Relaxed crystal structures

BaPdBi (P213), relaxed in r2SCAN:
{"group": "P2_13", "cell": {"a": 7.289}, "sites": [["Ba", "4a", 0.1402, 0.1402, 0.1402], ["Pd", "4a", 0.4225, 0.4225, 0.4225], ["Bi", "4a", 0.826, 0.826, 0.826]]}

BaPdSn (P213), relaxed in PBE:
{"group": "P2_13", "cell": {"a": 7.204}, "sites": [["Ba", "4a", 0.1508, 0.1508, 0.1508], ["Pd", "4a", 0.4188, 0.4188, 0.4188], ["Sn", "4a", 0.8372, 0.8372, 0.8372]]}

BaPdIn (P213), relaxed in PBE:
{"group": "P2_13", "cell": {"a": 7.283}, "sites": [["Ba", "4a", 0.1717, 0.1717, 0.1717], ["Pd", "4a", 0.432, 0.432, 0.432], ["In", "4a", 0.8423, 0.8423, 0.8423]]}

BaPdIn (P213), relaxed in r2SCAN:
{"group": "P2_13", "cell": {"a": 7.226}, "sites": [["Ba", "4a", 0.1693, 0.1693, 0.1693], ["Pd", "4a", 0.4281, 0.4281, 0.4281], ["In", "4a", 0.8429, 0.8429, 0.8429]]}

BaPdAg (P213), relaxed in PBE:
{"group": "P2_13", "cell": {"a": 7.119}, "sites": [["Ba", "4a", 0.179, 0.179, 0.179], ["Pd", "4a", 0.4481, 0.4481, 0.4481], ["Ag", "4a", 0.8178, 0.8178, 0.8178]]}
